Relaxed surfaces of YCa3O4 (Cmmm)

Miller indices refer to the conventional cell with roughly a = 9.6 Å, b = 6.8 Å, c = 3.4 Å. A slab's termination, or an adsorbate's site, needn't be the most stable one. Unless it was free, the lattice is the bulk crystal's, which may come from another functional.

A (021) slab (15 Ca, 20 O and 5 Y atoms), relaxed in r2SCAN:
40
Lattice="6.7705 0 0 0.0096 6.7704 0 0 0 24.9369" pbc="T T F"
Ca 1.695 1.693 7.588
Ca 5.097 1.706 7.553
Ca 1.713 5.094 7.553
Y 5.117 5.11 7.631
O 3.446 3.442 7.821
O 6.734 3.457 7.754
O 3.467 6.729 7.754
O 6.738 6.728 7.763
O 5.069 5.062 9.973
Ca 0.022 0.022 10.071
Ca 3.398 0.016 10.06
O 1.736 1.733 10.057
O 5.053 1.75 10.051
Ca 0.021 3.398 10.06
Y 3.397 3.392 10.072
O 1.757 5.051 10.051
O 3.396 3.391 12.446
O 0.033 0.033 12.491
O 3.372 0.052 12.468
Y 1.714 1.712 12.468
Ca 5.1 1.712 12.468
O 0.057 3.371 12.468
Ca 1.719 5.097 12.468
Ca 5.104 5.097 12.468
Y 0.032 0.032 14.864
Ca 3.408 0.025 14.877
O 1.693 1.69 14.88
O 5.146 1.673 14.886
Ca 0.03 3.408 14.877
Ca 3.407 3.402 14.866
O 1.681 5.143 14.886
O 5.14 5.133 14.964
O 6.762 6.753 17.116
O 3.471 3.466 17.174
O 6.742 3.465 17.183
O 3.475 6.737 17.183
Ca 1.733 1.731 17.349
Y 5.092 5.084 17.306
Ca 5.102 1.718 17.384
Ca 1.725 5.1 17.384

A (100) slab (9 Ca, 12 O and 3 Y atoms), relaxed in r2SCAN with the first 8 atoms held:
24
Lattice="3.3812 0 0 0 6.7881 0 0 0 27.3096" pbc="T T F"
Y 0 0 12.434
O 1.691 1.658 12.434
Ca 0 3.394 12.434
O 1.691 5.13 12.434
O 0 0 14.777
Ca 1.691 1.697 14.826
Ca 1.691 5.091 14.826
O 0 3.394 14.876
Ca 0 0 7.568
Y 0 3.394 7.621
O 1.691 1.78 7.733
O 1.691 5.008 7.733
O 0 3.394 9.919
Ca 1.691 1.688 10.042
Ca 1.691 5.1 10.042
O 0 0 10.065
Ca 0 0 17.246
O 1.691 1.763 17.232
O 1.691 5.025 17.232
Y 0 3.394 17.253
O 0 0 19.516
O 0 3.394 19.451
Ca 1.691 1.669 19.768
Ca 1.691 5.119 19.768

A (110) slab (18 Ca, 24 O and 6 Y atoms), relaxed in r2SCAN:
48
Lattice="6.7624 0 0 3.3812 5.8657 0 0 0 31.9089" pbc="T T F"
Ca 6.763 3.947 7.073
Y 6.763 0.051 7.71
Ca 3.382 2.012 8.382
O 1.487 0.919 8.982
O 5.275 0.916 8.982
O 3.384 4.197 8.968
O 6.763 3.935 9.19
Ca 6.761 2.03 10.304
Ca 5.117 4.931 10.298
Ca 8.412 4.926 10.298
O 3.381 5.817 11.891
O 5.137 3.057 12.008
O 8.389 3.057 12.009
O 6.763 5.735 11.981
Ca 1.713 1.006 13.09
Ca 5.05 1.006 13.09
Y 3.382 3.912 13.083
Y 6.763 3.94 13.21
O 3.381 2.022 14.534
O 6.762 2 14.576
O 5.054 4.884 14.554
O 8.472 4.884 14.554
Ca 3.381 0.026 15.954
Ca 6.762 0.026 15.954
Ca 5.072 2.959 15.954
Ca 8.453 2.959 15.954
O 3.381 3.917 17.333
O 1.672 1.033 17.355
O 5.09 1.033 17.355
O 6.762 3.895 17.375
Y 3.381 1.977 18.698
Y 6.762 2.006 18.826
Ca 5.094 4.911 18.819
Ca 8.431 4.911 18.819
O 3.381 0.182 19.928
O 1.755 2.86 19.9
O 5.007 2.86 19.901
O 6.762 0.1 20.018
Ca 1.732 0.992 21.611
Ca 5.026 0.987 21.611
Ca 3.383 3.888 21.605
O 3.38 1.983 22.719
O 6.76 1.72 22.941
O 4.869 5.002 22.927
O 8.656 4.999 22.927
Ca 6.762 3.905 23.527
Y 6.762 0.001 24.199
Ca 3.381 1.971 24.836

A (310) slab (24 Ca, 32 O and 8 Y atoms), relaxed in r2SCAN:
64
Lattice="6.7624 0 0 0 11.25 0 0 0 26.8464" pbc="T T F"
Ca 1.638 9.929 7.207
Ca 3.295 2.825 7.382
Y 6.733 4.708 7.587
O 5.254 3.401 8.325
O 1.469 3.476 8.401
O 3.227 9.052 8.546
O 0.156 8.991 8.609
Ca 5.048 7.675 8.712
Ca 0.006 1.712 8.92
Ca 1.758 7.395 9.023
O 6.742 5.873 9.548
O 1.603 0.281 10.011
O 5.206 0.3 10.035
O 3.393 6.099 9.977
Y 3.415 10.294 10.289
Ca 1.759 4.45 10.424
Ca 4.979 4.483 10.368
Y 0.025 10.07 10.476
O 5.074 8.691 11.222
O 0.006 3.036 11.349
O 1.68 8.639 11.295
O 3.384 3.122 11.483
Ca 1.714 1.484 11.922
Ca 5.063 1.498 11.928
Ca 6.747 7.085 11.938
Ca 3.404 7.163 11.939
O 1.66 5.521 12.716
O 5.101 5.528 12.722
O 0.021 11.188 12.713
O 3.383 11.228 12.691
Y 6.762 4.041 13.391
Ca 1.701 9.681 13.426
Ca 5.082 9.707 13.42
Y 3.38 4.097 13.455
O 1.719 2.61 14.125
O 5.041 2.616 14.131
O 3.402 8.2 14.134
O 0.002 8.159 14.156
Ca 0.023 0.975 14.908
Ca 3.366 1.053 14.909
Ca 1.682 6.64 14.918
Ca 5.095 6.654 14.924
O 0.003 5.015 15.363
O 3.387 5.102 15.497
O 1.693 10.696 15.624
O 5.061 10.748 15.552
Ca 5.14 3.687 16.423
Y 3.406 9.318 16.37
Ca 1.598 3.655 16.478
Y 0.034 9.093 16.558
O 1.825 7.838 16.811
O 4.984 7.857 16.835
O 0.012 2.039 16.87
O 3.361 2.265 17.299
Ca 5.139 0.743 17.824
Ca 3.388 6.425 17.926
Ca 1.667 0.462 18.134
O 3.537 10.396 18.238
O 6.608 10.336 18.3
O 4.85 4.661 18.446
O 1.873 4.736 18.522
Y 3.352 3.429 19.259
Ca 6.676 5.313 19.465
Ca 5.019 9.458 19.639
